Relaxed point defects in BNH2C4 (R3m)

Each is one defect in a periodic cell, named by the atoms that it adds and removes. Nearby atoms may have rearranged, and its site needn't be the most stable one. Unless it was free, the lattice is the bulk crystal's, which may come from another functional.

One N vacancy (B16C64H32N15, charge +1), loosely relaxed in r2SCAN+rVV10:
127
Lattice="-10.045 0 0 -5.0225 -8.6992 0 -5.0225 2.8997 9.9904" pbc="T T T"
H -13.814 -6.522 2.628
H -11.297 -6.52 2.629
H -8.795 -6.52 2.629
H -6.277 -6.522 2.628
H -10.046 -4.351 2.629
H -12.556 -4.347 2.629
H -7.536 -4.348 2.629
H -5.023 -4.348 2.627
H -11.302 -2.172 2.628
H -8.79 -2.171 2.628
H -6.28 -2.171 2.627
H -3.766 -2.171 2.628
H -10.046 0.003 2.627
H -7.534 0.001 2.628
H -5.023 0.002 2.629
H -2.512 0.002 2.628
C -13.812 -6.523 3.734
C -11.3 -6.523 3.737
C -8.79 -6.523 3.738
C -6.278 -6.523 3.734
C -12.556 -4.348 3.736
C -10.045 -4.349 3.737
C -7.534 -4.348 3.736
C -5.023 -4.348 3.734
C -11.301 -2.174 3.734
C -8.789 -2.174 3.734
C -6.279 -2.173 3.734
C -3.767 -2.173 3.734
C -10.045 0.002 3.734
C -7.534 0.001 3.734
C -5.023 0.002 3.736
C -2.511 0.001 3.734
C -15.068 -7.248 4.219
C -12.557 -7.248 4.219
C -10.046 -7.247 4.222
C -7.534 -7.247 4.219
C -13.813 -5.073 4.219
C -11.301 -5.073 4.222
C -8.79 -5.073 4.222
C -6.278 -5.073 4.219
C -12.557 -2.898 4.219
C -10.045 -2.898 4.22
C -7.534 -2.898 4.219
C -5.023 -2.897 4.217
C -11.301 -0.723 4.219
C -8.791 -0.723 4.219
C -6.279 -0.723 4.22
C -3.767 -0.723 4.22
C -16.324 -5.072 5.776
C -13.813 -5.072 5.776
C -11.302 -5.072 5.778
C -8.791 -5.072 5.778
C -15.069 -2.898 5.772
C -12.557 -2.897 5.776
C -10.046 -2.897 5.776
C -7.535 -2.897 5.776
C -13.812 -0.723 5.776
C -11.301 -0.722 5.775
C -8.79 -0.722 5.775
C -6.279 -0.723 5.776
C -12.557 1.452 5.776
C -10.046 1.452 5.776
C -7.534 1.452 5.776
C -5.023 1.452 5.779
C -17.58 -5.797 6.262
C -15.069 -5.797 6.26
C -12.558 -5.796 6.262
C -10.047 -5.796 6.263
C -16.324 -3.621 6.258
C -13.814 -3.621 6.258
C -11.302 -3.621 6.262
C -8.791 -3.621 6.262
C -15.069 -1.448 6.259
C -12.557 -1.447 6.261
C -10.046 -1.446 6.261
C -7.535 -1.447 6.261
C -13.813 0.728 6.262
C -11.302 0.728 6.261
C -8.791 0.728 6.261
C -6.28 0.728 6.262
H -17.58 -5.8 7.368
H -15.068 -5.799 7.367
H -12.557 -5.799 7.368
H -10.046 -5.796 7.37
H -16.318 -3.62 7.367
H -13.819 -3.619 7.367
H -11.299 -3.622 7.368
H -8.793 -3.622 7.368
H -15.068 -1.454 7.367
H -12.555 -1.447 7.367
H -10.046 -1.447 7.367
H -7.536 -1.447 7.367
H -13.811 0.727 7.369
H -11.301 0.727 7.367
H -8.79 0.727 7.367
H -6.28 0.727 7.368
N -18.83 -5.08 9.978
N -16.311 -5.057 9.979
N -13.825 -5.051 9.979
N -11.304 -5.08 9.979
B -17.584 -4.363 9.978
B -15.07 -4.37 9.977
B -12.549 -4.362 9.979
B -10.045 -4.355 9.977
N -17.552 -2.913 9.978
N -12.588 -2.912 9.978
N -10.043 -2.906 9.98
B -16.341 -2.172 9.976
B -13.801 -2.175 9.978
B -11.302 -2.18 9.98
B -8.788 -2.172 9.979
N -16.304 -0.753 9.978
N -13.826 -0.757 9.978
N -11.307 -0.738 9.982
N -8.791 -0.731 9.981
B -15.064 -0.001 9.979
B -12.551 -0.008 9.98
B -10.051 -0.004 9.98
B -7.541 -0.013 9.979
N -15.07 1.438 9.981
N -12.558 1.444 9.981
N -10.043 1.449 9.98
N -7.535 1.44 9.98
B -13.814 2.167 9.979
B -11.297 2.163 9.979
B -8.793 2.168 9.979
B -6.281 2.167 9.979

One N vacancy (B16C64H32N15, charge -1), loosely relaxed in r2SCAN+rVV10:
127
Lattice="-10.045 0 0 -5.0225 -8.6992 0 -5.0225 2.8997 9.9904" pbc="T T T"
N -8.804 -7.915 0.005
B -10.049 -7.05 0.006
B -11.128 -5.181 0.022
N -11.254 -3.671 0.009
B -2.482 -2.935 0.001
H -13.81 -6.524 2.627
H -11.29 -6.517 2.626
H -8.801 -6.517 2.626
H -6.281 -6.524 2.627
H -12.55 -4.353 2.626
H -10.046 -4.363 2.626
H -7.541 -4.352 2.626
H -5.023 -4.352 2.625
H -11.3 -2.175 2.627
H -8.791 -2.176 2.627
H -6.281 -2.173 2.625
H -3.764 -2.173 2.625
H -10.046 0.001 2.628
H -7.535 0.004 2.627
H -5.023 0.009 2.626
H -2.511 0.003 2.627
C -13.811 -6.525 3.732
C -11.301 -6.525 3.731
C -8.789 -6.524 3.73
C -6.278 -6.524 3.732
C -12.555 -4.351 3.731
C -10.045 -4.351 3.731
C -5.022 -4.35 3.731
C -7.535 -4.35 3.731
C -11.3 -2.175 3.732
C -8.79 -2.175 3.732
C -6.278 -2.175 3.73
C -3.766 -2.174 3.73
C -10.045 0 3.733
C -7.534 0 3.732
C -5.023 0.002 3.73
C -2.511 0.001 3.732
C -15.068 -7.249 4.22
C -12.556 -7.249 4.22
C -10.045 -7.248 4.221
C -7.535 -7.248 4.219
C -13.811 -5.074 4.219
C -11.3 -5.075 4.221
C -8.79 -5.075 4.221
C -6.279 -5.074 4.219
C -12.556 -2.9 4.219
C -10.045 -2.901 4.219
C -7.534 -2.899 4.219
C -5.022 -2.899 4.216
C -11.301 -0.725 4.22
C -8.79 -0.725 4.22
C -6.278 -0.724 4.218
C -3.767 -0.724 4.218
C -16.324 -5.072 5.775
C -13.813 -5.071 5.775
C -11.302 -5.072 5.776
C -8.791 -5.073 5.776
C -15.069 -2.898 5.771
C -12.558 -2.898 5.774
C -10.046 -2.898 5.775
C -7.534 -2.899 5.775
C -13.814 -0.723 5.774
C -11.302 -0.723 5.776
C -8.79 -0.723 5.776
C -6.278 -0.723 5.774
C -12.558 1.452 5.775
C -10.046 1.453 5.776
C -7.535 1.453 5.776
C -5.024 1.452 5.775
C -17.58 -5.797 6.262
C -15.069 -5.796 6.263
C -12.558 -5.796 6.263
C -10.047 -5.797 6.263
C -16.324 -3.622 6.263
C -13.814 -3.621 6.263
C -11.303 -3.622 6.263
C -8.79 -3.622 6.263
C -15.069 -1.448 6.262
C -12.559 -1.448 6.263
C -10.046 -1.448 6.263
C -7.534 -1.448 6.263
C -13.814 0.727 6.262
C -11.302 0.728 6.262
C -8.791 0.727 6.263
C -6.28 0.727 6.263
H -17.577 -5.796 7.368
H -15.068 -5.791 7.368
H -12.559 -5.795 7.368
H -10.047 -5.798 7.368
H -16.31 -3.615 7.369
H -13.826 -3.615 7.368
H -11.305 -3.622 7.368
H -8.788 -3.622 7.368
H -15.068 -1.463 7.367
H -12.563 -1.451 7.367
H -7.529 -1.451 7.368
H -10.046 -1.45 7.367
H -13.813 0.723 7.367
H -11.302 0.727 7.367
H -8.79 0.727 7.368
H -6.278 0.724 7.368
B -13.988 -2.28 9.939
N -18.841 -5.082 9.977
N -11.295 -5.08 9.985
N -16.312 -5.018 9.97
B -17.582 -4.355 9.974
B -12.555 -4.355 9.986
B -10.045 -4.355 9.981
N -17.522 -2.923 9.979
N -12.617 -2.923 9.977
N -10.046 -2.905 9.981
B -11.341 -2.189 9.979
B -8.752 -2.188 9.981
N -13.856 -0.773 9.971
N -11.313 -0.734 9.976
N -8.782 -0.733 9.985
B -15.065 -0.004 9.985
B -12.589 -0.03 9.976
B -10.047 -0.004 9.981
N -12.556 1.448 9.975
N -7.535 1.444 9.989
N -15.072 1.451 9.981
N -10.042 1.458 9.983
B -13.814 2.168 9.977
B -11.289 2.211 9.974
B -8.799 2.213 9.989
B -6.281 2.172 9.985

One interstitial C atom (B16C65H32N16, charge +2), loosely relaxed in r2SCAN+rVV10:
129
Lattice="-10.045 0 0 -5.0225 -8.6992 0 -5.0225 2.8997 9.9904" pbc="T T T"
N -13.818 -7.97 0.001
N -12.562 -5.795 0.002
N -5.028 -5.795 0.004
H -3.375 -1.249 1.87
H -7.563 -0.032 2.648
H -5.214 0.144 2.597
H -2.319 0.174 2.628
H -13.819 -6.56 2.661
H -11.317 -6.523 2.653
H -8.783 -6.513 2.655
H -6.272 -6.516 2.665
H -12.546 -4.421 2.666
H -10.057 -4.381 2.663
H -7.526 -4.381 2.668
H -5.045 -4.409 2.673
H -11.318 -2.232 2.654
H -8.792 -2.209 2.659
H -6.244 -2.235 2.665
H -10.033 -0.026 2.651
C -3.782 -1.559 2.825
C -5.101 0.046 3.691
C -12.485 0.076 3.719
C -13.816 -6.571 3.766
C -16.31 -6.532 3.769
C -11.318 -6.543 3.756
C -8.79 -6.518 3.76
C -15.073 -4.423 3.776
C -12.556 -4.429 3.769
C -10.052 -4.373 3.767
C -7.534 -4.373 3.773
C -13.831 -2.475 3.783
C -11.31 -2.208 3.76
C -8.795 -2.204 3.764
C -6.282 -2.216 3.772
C -10.04 -0.031 3.756
C -7.55 -0.035 3.752
C -3.757 -0.618 4.066
C -6.289 -0.752 4.237
C -11.296 -0.746 4.243
C -15.069 -7.286 4.259
C -12.559 -7.288 4.253
C -10.05 -7.234 4.25
C -7.522 -7.229 4.268
C -13.813 -5.137 4.271
C -11.289 -5.114 4.275
C -8.792 -5.088 4.264
C -6.291 -5.11 4.283
C -12.522 -2.996 4.282
C -5.072 -2.99 4.308
C -10.048 -2.929 4.257
C -7.539 -2.931 4.261
C -8.794 -0.758 4.254
C -13.818 -0.772 5.707
C -16.331 -5.109 5.833
C -13.816 -5.121 5.824
C -11.303 -5.112 5.822
C -8.794 -5.095 5.816
C -15.08 -2.953 5.84
C -12.558 -2.954 5.825
C -10.051 -2.927 5.811
C -7.539 -2.927 5.818
C -11.308 -0.753 5.79
C -8.795 -0.756 5.806
C -6.281 -0.754 5.786
C -12.559 1.429 5.806
C -10.049 1.414 5.811
C -7.538 1.413 5.805
C -5.029 1.422 5.789
C -15.063 -1.48 6.242
C -12.567 -1.483 6.238
C -13.815 0.677 6.235
C -17.59 -5.832 6.316
C -15.072 -5.843 6.313
C -12.555 -5.845 6.307
C -10.038 -5.834 6.302
C -16.34 -3.663 6.327
C -13.814 -3.673 6.318
C -11.293 -3.663 6.314
C -8.794 -3.647 6.305
C -10.053 -1.48 6.294
C -7.533 -1.478 6.293
C -11.306 0.688 6.293
C -8.791 0.686 6.298
C -6.276 0.688 6.283
H -14.999 -1.423 7.341
H -12.64 -1.433 7.337
H -13.827 0.593 7.334
H -15.071 -5.852 7.415
H -12.551 -5.855 7.41
H -10.028 -5.854 7.405
H -17.605 -5.838 7.418
H -16.348 -3.659 7.429
H -13.81 -3.674 7.42
H -11.285 -3.658 7.417
H -8.8 -3.641 7.408
H -10.066 -1.472 7.397
H -7.516 -1.463 7.396
H -11.315 0.679 7.396
H -8.788 0.684 7.402
H -6.259 0.682 7.386
N -13.819 -5.069 9.912
B -15.076 -4.343 9.947
B -12.56 -4.344 9.946
B -10.052 0.002 9.939
B -7.539 -0.002 9.935
N -10.052 1.455 9.895
N -7.543 1.456 9.91
B -11.31 2.18 9.942
B -8.801 2.185 9.856
B -6.279 2.182 9.94
N -16.329 -5.07 9.966
N -11.307 -5.07 9.961
B -17.586 -4.345 9.988
B -10.049 -4.345 9.986
N -15.073 -2.895 9.97
N -12.562 -2.896 9.971
B -16.329 -2.171 9.977
B -13.817 -2.171 9.972
B -11.306 -2.171 9.982
B -8.795 -2.173 9.986
N -16.329 -0.72 9.963
N -13.818 -0.72 9.971
N -11.307 -0.72 9.973
N -8.796 -0.719 9.964
B -15.072 0.004 9.967
B -12.562 0.004 9.973
N -15.074 1.455 9.966
N -12.562 1.454 9.973
B -13.817 2.18 9.981

One interstitial C atom (B16C65H32N16, charge -4), loosely relaxed in r2SCAN+rVV10:
129
Lattice="-10.045 0 0 -5.0225 -8.6992 0 -5.0225 2.8997 9.9904" pbc="T T T"
B -10.032 -7.298 0.012
B -7.559 -7.298 0.012
B -11.317 -5.073 0.004
B -6.274 -5.073 0.001
N -6.263 -3.637 0.047
B -10.08 -2.932 0.008
B -7.51 -2.931 0.003
N -8.796 -8.025 0.058
N -10.051 -5.826 0.061
N -7.539 -5.825 0.071
B -8.795 -5.101 0.081
N -8.795 -3.651 0.058
N -11.33 -3.637 0.057
C -3.777 -2.212 1.001
H -3.777 -2.193 2.139
H -13.808 -6.494 2.642
H -8.785 -2.181 2.65
H -10.059 -0.002 2.64
H -7.512 -0.001 2.642
H -11.284 -6.511 2.651
H -8.785 -6.525 2.655
H -6.288 -6.511 2.65
H -12.568 -4.277 2.667
H -10.048 -4.339 2.654
H -7.521 -4.338 2.655
H -5.001 -4.275 2.669
H -11.357 -2.188 2.666
H -6.21 -2.189 2.669
H -4.971 -0.034 2.668
H -2.554 -0.032 2.667
C -13.808 -6.51 3.747
C -10.047 0.004 3.746
C -7.524 0.005 3.747
C -16.322 -6.516 3.754
C -11.293 -6.516 3.755
C -8.784 -6.52 3.759
C -15.057 -4.325 3.771
C -12.555 -4.324 3.769
C -10.043 -4.341 3.757
C -7.527 -4.342 3.758
C -13.807 -2.167 3.839
C -11.314 -2.174 3.768
C -8.785 -2.171 3.754
C -6.255 -2.173 3.771
C -12.564 -0.005 3.769
C -5.004 -0.005 3.77
C -15.064 -7.241 4.233
C -12.552 -7.24 4.233
C -10.038 -7.248 4.249
C -7.532 -7.248 4.25
C -13.806 -5.057 4.249
C -11.301 -5.062 4.248
C -8.786 -5.067 4.246
C -6.27 -5.062 4.248
C -10.048 -2.891 4.247
C -7.523 -2.892 4.247
C -11.304 -0.722 4.247
C -8.787 -0.717 4.232
C -6.266 -0.721 4.247
C -12.578 -2.877 4.285
C -4.993 -2.878 4.286
C -3.761 -0.745 4.284
C -16.318 -5.065 5.803
C -13.809 -5.065 5.804
C -11.3 -5.065 5.803
C -8.786 -5.065 5.8
C -15.075 -2.895 5.849
C -12.543 -2.896 5.848
C -10.042 -2.888 5.803
C -7.53 -2.888 5.802
C -13.809 -0.705 5.849
C -11.298 -0.716 5.801
C -8.785 -0.714 5.783
C -6.275 -0.716 5.801
C -12.552 1.458 5.804
C -10.04 1.458 5.784
C -7.532 1.457 5.784
C -5.021 1.457 5.804
C -17.573 -5.791 6.288
C -15.063 -5.793 6.286
C -12.557 -5.794 6.285
C -10.045 -5.791 6.287
C -16.33 -3.619 6.317
C -13.81 -3.621 6.323
C -11.289 -3.619 6.315
C -8.787 -3.611 6.287
C -15.071 -1.436 6.325
C -12.548 -1.437 6.322
C -10.04 -1.435 6.284
C -7.533 -1.435 6.285
C -13.81 0.745 6.316
C -11.293 0.734 6.284
C -8.787 0.734 6.277
C -6.281 0.734 6.285
H -17.572 -5.79 7.39
H -15.062 -5.833 7.387
H -12.555 -5.834 7.386
H -10.046 -5.79 7.389
H -13.808 -3.659 7.43
H -16.371 -3.645 7.422
H -11.249 -3.643 7.42
H -8.786 -3.61 7.389
H -15.103 -1.417 7.431
H -12.513 -1.418 7.428
H -10.006 -1.413 7.384
H -7.567 -1.414 7.385
H -8.787 0.734 7.376
H -13.809 0.79 7.421
H -11.256 0.75 7.384
H -6.317 0.752 7.385
N -8.796 -0.847 9.27
N -10.136 1.476 9.285
N -7.459 1.475 9.288
B -8.795 -2.177 9.654
B -11.288 2.14 9.67
B -6.305 2.137 9.67
N -18.842 -5.099 9.846
N -16.332 -5.093 9.901
N -11.307 -5.093 9.894
B -17.575 -4.368 9.891
B -10.063 -4.369 9.886
N -17.581 -2.928 9.881
N -10.058 -2.929 9.872
B -9.898 0.061 9.932
B -7.695 0.059 9.937
N -15.071 1.423 9.895
N -12.569 1.424 9.889
B -8.798 1.972 9.938
B -13.819 2.136 9.894

One interstitial C atom (B16C65H32N16, charge +1, atomic moments summing to 0.6 μB), loosely relaxed in r2SCAN+rVV10:
129
Lattice="-10.045 0 0 -5.0225 -8.6992 0 -5.0225 2.8997 9.9904" pbc="T T T"
H -3.086 -1.393 1.906
C -3.826 -1.713 2.628
H -5.174 0.106 2.628
H -2.372 0.149 2.642
H -13.823 -6.551 2.669
H -11.312 -6.535 2.666
H -8.795 -6.534 2.666
H -6.286 -6.531 2.672
H -12.559 -4.404 2.676
H -10.057 -4.382 2.673
H -7.538 -4.38 2.676
H -5.043 -4.38 2.685
H -11.292 -2.236 2.665
H -8.797 -2.213 2.67
H -6.268 -2.237 2.676
H -10.038 -0.024 2.659
H -7.556 -0.029 2.66
C -12.517 0.038 3.732
C -5.077 0.027 3.725
C -13.821 -6.562 3.775
C -16.326 -6.542 3.777
C -11.314 -6.544 3.771
C -8.797 -6.538 3.772
C -15.083 -4.406 3.79
C -12.56 -4.41 3.781
C -10.055 -4.379 3.779
C -7.543 -4.38 3.782
C -13.837 -2.387 3.793
C -11.308 -2.209 3.769
C -8.799 -2.207 3.776
C -6.29 -2.212 3.781
C -10.046 -0.029 3.765
C -7.549 -0.031 3.765
C -3.776 -0.66 4.108
C -6.293 -0.751 4.247
C -11.304 -0.748 4.245
C -15.076 -7.279 4.261
C -12.565 -7.28 4.258
C -10.063 -7.249 4.26
C -7.535 -7.246 4.27
C -13.821 -5.12 4.273
C -11.306 -5.11 4.273
C -8.8 -5.097 4.268
C -6.293 -5.108 4.279
C -12.54 -2.97 4.279
C -5.065 -2.967 4.306
C -10.054 -2.931 4.266
C -7.546 -2.932 4.268
C -8.799 -0.756 4.258
C -13.823 -0.776 5.739
C -16.338 -5.107 5.834
C -13.822 -5.113 5.828
C -11.309 -5.107 5.827
C -8.801 -5.101 5.825
C -15.086 -2.943 5.842
C -12.564 -2.942 5.824
C -10.056 -2.927 5.82
C -7.547 -2.927 5.824
C -11.313 -0.752 5.796
C -8.8 -0.755 5.812
C -6.288 -0.752 5.799
C -12.565 1.424 5.812
C -10.055 1.417 5.816
C -7.545 1.416 5.813
C -5.035 1.421 5.806
C -17.596 -5.831 6.314
C -15.081 -5.835 6.311
C -12.565 -5.836 6.307
C -10.052 -5.832 6.309
C -16.344 -3.657 6.326
C -13.822 -3.662 6.317
C -11.306 -3.656 6.314
C -8.803 -3.649 6.31
C -15.073 -1.477 6.265
C -12.573 -1.479 6.257
C -10.06 -1.476 6.297
C -7.542 -1.476 6.3
C -13.823 0.682 6.25
C -11.314 0.693 6.296
C -8.801 0.692 6.301
C -6.287 0.693 6.293
H -17.602 -5.839 7.419
H -15.078 -5.844 7.415
H -12.563 -5.843 7.411
H -10.049 -5.841 7.413
H -16.355 -3.658 7.43
H -13.81 -3.662 7.42
H -11.306 -3.651 7.418
H -8.805 -3.647 7.414
H -10.071 -1.467 7.402
H -7.533 -1.465 7.404
H -15.018 -1.427 7.365
H -12.624 -1.44 7.358
H -13.822 0.602 7.352
H -11.318 0.682 7.4
H -8.799 0.691 7.404
H -6.281 0.687 7.397
N -7.526 1.461 9.848
B -8.787 2.188 9.836
N -13.806 -5.066 9.903
N -11.294 -5.065 9.938
B -15.063 -4.34 9.94
B -12.549 -4.34 9.935
N -16.317 -0.716 9.935
N -8.783 -0.713 9.93
B -15.06 0.009 9.946
B -10.04 0.009 9.91
B -7.525 0.005 9.889
N -15.061 1.46 9.94
N -10.04 1.461 9.859
B -11.296 2.184 9.922
B -6.267 2.186 9.901
N -18.829 -5.065 9.975
N -16.317 -5.065 9.951
B -17.573 -4.341 9.974
B -10.037 -4.339 9.97
N -17.573 -2.89 9.976
N -15.062 -2.891 9.964
N -12.55 -2.891 9.967
N -10.039 -2.889 9.98
B -16.317 -2.167 9.962
B -13.805 -2.166 9.967
B -11.294 -2.166 9.972
B -8.783 -2.167 9.966
N -13.806 -0.716 9.963
N -11.294 -0.715 9.957
B -12.55 0.009 9.96
N -12.55 1.459 9.956
B -13.804 2.184 9.962

One interstitial C atom (B16C65H32N16, charge -1, atomic moments summing to 0.6 μB), loosely relaxed in r2SCAN+rVV10:
129
Lattice="-10.045 0 0 -5.0225 -8.6992 0 -5.0225 2.8997 9.9904" pbc="T T T"
B -12.606 -7.262 0.067
B -8.813 -0.691 0.068
C -13.757 -8.013 0.864
H -11.311 -6.531 2.642
H -8.786 -6.527 2.638
H -6.262 -6.53 2.642
H -12.558 -4.351 2.644
H -10.045 -4.346 2.638
H -7.527 -4.346 2.638
H -5.013 -4.35 2.644
H -11.297 -2.168 2.644
H -8.785 -2.16 2.644
H -6.274 -2.168 2.645
H -3.763 -2.174 2.645
H -5.024 -0.002 2.644
H -2.503 -0.003 2.644
H -13.807 -6.535 2.655
H -10.032 0.005 2.656
H -7.537 0.005 2.657
C -16.316 -6.526 3.747
C -11.299 -6.526 3.746
C -8.785 -6.525 3.743
C -15.062 -4.351 3.749
C -12.553 -4.35 3.749
C -10.042 -4.349 3.743
C -7.529 -4.349 3.743
C -11.296 -2.173 3.749
C -8.785 -2.171 3.748
C -12.551 0 3.749
C -5.019 0 3.749
C -13.808 -6.524 3.756
C -13.808 -2.174 3.75
C -6.274 -2.173 3.75
C -10.042 0 3.756
C -7.529 0 3.757
C -15.063 -7.248 4.245
C -12.553 -7.248 4.245
C -10.042 -7.248 4.233
C -7.53 -7.248 4.233
C -13.808 -5.074 4.241
C -11.298 -5.075 4.233
C -8.786 -5.073 4.231
C -6.274 -5.074 4.233
C -12.552 -2.899 4.236
C -10.041 -2.899 4.234
C -7.531 -2.898 4.234
C -5.019 -2.899 4.236
C -11.297 -0.723 4.241
C -8.786 -0.723 4.244
C -6.275 -0.723 4.241
C -3.763 -0.723 4.236
C -16.321 -5.073 5.788
C -13.809 -5.071 5.795
C -11.297 -5.072 5.788
C -8.786 -5.072 5.784
C -15.065 -2.897 5.791
C -12.553 -2.897 5.791
C -10.042 -2.897 5.788
C -7.53 -2.897 5.787
C -13.809 -0.723 5.791
C -11.299 -0.723 5.794
C -8.787 -0.724 5.797
C -6.274 -0.724 5.795
C -12.553 1.453 5.787
C -10.043 1.452 5.798
C -7.53 1.452 5.798
C -5.019 1.452 5.787
C -17.577 -5.796 6.274
C -15.067 -5.795 6.282
C -12.553 -5.795 6.281
C -10.043 -5.797 6.272
C -16.322 -3.622 6.277
C -13.81 -3.62 6.28
C -11.298 -3.622 6.276
C -8.787 -3.621 6.274
C -15.064 -1.447 6.282
C -12.555 -1.447 6.281
C -10.044 -1.448 6.282
C -7.531 -1.448 6.282
C -13.809 0.73 6.277
C -11.3 0.728 6.282
C -8.787 0.727 6.286
C -6.274 0.728 6.281
H -17.583 -5.793 7.374
H -15.072 -5.789 7.386
H -12.548 -5.79 7.385
H -10.034 -5.797 7.373
H -16.327 -3.626 7.382
H -13.81 -3.619 7.385
H -11.294 -3.625 7.38
H -8.783 -3.629 7.374
H -10.045 -1.455 7.387
H -7.528 -1.456 7.387
H -15.062 -1.449 7.386
H -12.557 -1.448 7.386
H -13.809 0.735 7.381
H -11.308 0.73 7.387
H -8.786 0.726 7.391
H -6.265 0.729 7.386
N -18.828 -5.089 9.293
B -10.026 -4.371 9.95
N -16.316 -5.084 9.983
N -13.815 -5.082 9.974
N -11.308 -5.09 9.96
B -15.082 -4.363 9.979
B -12.556 -4.363 9.977
N -17.585 -2.877 9.967
N -15.072 -2.904 9.981
N -12.558 -2.91 9.986
N -10.044 -2.901 9.958
B -16.337 -2.181 9.967
B -13.819 -2.181 9.985
B -11.298 -2.184 9.978
B -8.785 -2.173 9.96
N -16.334 -0.729 9.957
N -13.819 -0.734 9.984
N -11.304 -0.734 9.977
N -8.798 -0.723 9.959
B -15.078 0 9.969
B -12.562 0.003 9.982
B -10.052 -0.005 9.967
B -7.541 -0.007 9.959
N -15.099 1.43 9.972
N -12.554 1.434 9.985
N -10.05 1.443 9.967
N -7.549 1.44 9.961
B -11.309 2.17 9.981
B -8.798 2.168 9.967
B -6.288 2.155 9.963

One interstitial C atom (B16C65H32N16, charge -3, atomic moments summing to 0.7 μB), loosely relaxed in r2SCAN+rVV10:
129
Lattice="-10.045 0 0 -5.0225 -8.6992 0 -5.0225 2.8997 9.9904" pbc="T T T"
B -10.032 -7.292 0.021
B -7.557 -7.292 0.021
N -10.05 -5.822 0.048
B -11.315 -5.071 0.027
B -6.275 -5.072 0.025
N -8.795 -3.648 0.046
B -10.077 -2.927 0.025
B -7.513 -2.928 0.024
B -4.896 -2.846 0.043
B -2.648 -2.846 0.045
B -3.772 -0.901 0.039
N -8.795 -8.018 0.102
N -7.539 -5.822 0.054
B -8.794 -5.098 0.067
N -11.326 -3.635 0.112
N -6.265 -3.636 0.109
C -3.771 -2.198 1.141
H -3.772 -2.189 2.308
H -13.808 -6.503 2.632
H -11.289 -6.514 2.636
H -8.786 -6.523 2.641
H -6.283 -6.513 2.636
H -12.563 -4.307 2.647
H -10.047 -4.341 2.64
H -7.525 -4.341 2.641
H -5.009 -4.307 2.648
H -11.331 -2.181 2.646
H -8.786 -2.176 2.636
H -6.24 -2.181 2.648
H -10.052 0 2.631
H -7.519 0 2.632
H -4.992 -0.016 2.646
H -2.534 -0.015 2.645
C -13.808 -6.516 3.737
C -11.295 -6.518 3.74
C -8.785 -6.52 3.744
C -6.276 -6.518 3.74
C -15.06 -4.339 3.75
C -12.554 -4.338 3.749
C -10.042 -4.344 3.743
C -7.529 -4.344 3.744
C -11.303 -2.17 3.748
C -8.785 -2.171 3.74
C -10.043 0.005 3.736
C -7.528 0.005 3.737
C -5.014 0.002 3.749
C -2.511 0.001 3.748
C -6.268 -2.17 3.75
C -13.808 -2.169 3.851
C -15.066 -7.242 4.225
C -12.551 -7.242 4.225
C -10.04 -7.244 4.235
C -7.531 -7.245 4.235
C -13.808 -5.065 4.236
C -11.298 -5.066 4.235
C -8.786 -5.068 4.234
C -6.273 -5.067 4.235
C -10.044 -2.894 4.234
C -7.529 -2.894 4.234
C -11.3 -0.72 4.234
C -8.787 -0.719 4.225
C -6.272 -0.719 4.233
C -12.558 -2.89 4.253
C -5.013 -2.891 4.253
C -3.763 -0.724 4.253
C -16.318 -5.067 5.79
C -13.809 -5.068 5.791
C -11.3 -5.067 5.79
C -8.786 -5.066 5.788
C -15.071 -2.894 5.817
C -12.548 -2.894 5.817
C -10.043 -2.889 5.789
C -7.529 -2.889 5.789
C -13.81 -0.711 5.816
C -11.296 -0.716 5.789
C -8.786 -0.713 5.776
C -6.277 -0.717 5.788
C -12.552 1.456 5.79
C -10.039 1.456 5.777
C -7.534 1.456 5.777
C -5.021 1.455 5.79
C -17.575 -5.792 6.276
C -15.064 -5.795 6.277
C -12.556 -5.795 6.276
C -10.045 -5.792 6.275
C -16.327 -3.619 6.293
C -13.81 -3.62 6.296
C -11.293 -3.619 6.292
C -8.787 -3.613 6.275
C -15.07 -1.439 6.297
C -12.55 -1.438 6.296
C -10.04 -1.437 6.275
C -7.534 -1.437 6.276
C -13.809 0.74 6.292
C -11.294 0.734 6.275
C -8.788 0.733 6.276
C -6.281 0.733 6.275
H -17.573 -5.792 7.379
H -15.062 -5.827 7.379
H -12.557 -5.827 7.378
H -10.045 -5.792 7.377
H -16.344 -3.631 7.397
H -13.809 -3.639 7.401
H -11.275 -3.631 7.395
H -8.786 -3.613 7.378
H -15.086 -1.429 7.401
H -12.533 -1.429 7.4
H -10.013 -1.419 7.377
H -7.56 -1.42 7.378
H -11.264 0.746 7.377
H -8.786 0.734 7.376
H -6.309 0.746 7.377
H -13.809 0.759 7.395
N -8.796 -0.822 9.403
N -10.117 1.466 9.405
N -7.475 1.466 9.4
B -8.795 -2.173 9.72
B -11.286 2.141 9.719
B -6.304 2.141 9.714
N -18.841 -5.096 9.854
N -16.33 -5.09 9.903
N -11.306 -5.089 9.896
B -17.575 -4.366 9.9
B -10.061 -4.366 9.894
N -17.58 -2.925 9.91
N -10.057 -2.925 9.901
N -15.068 1.426 9.906
N -12.569 1.426 9.905
B -13.818 2.142 9.9
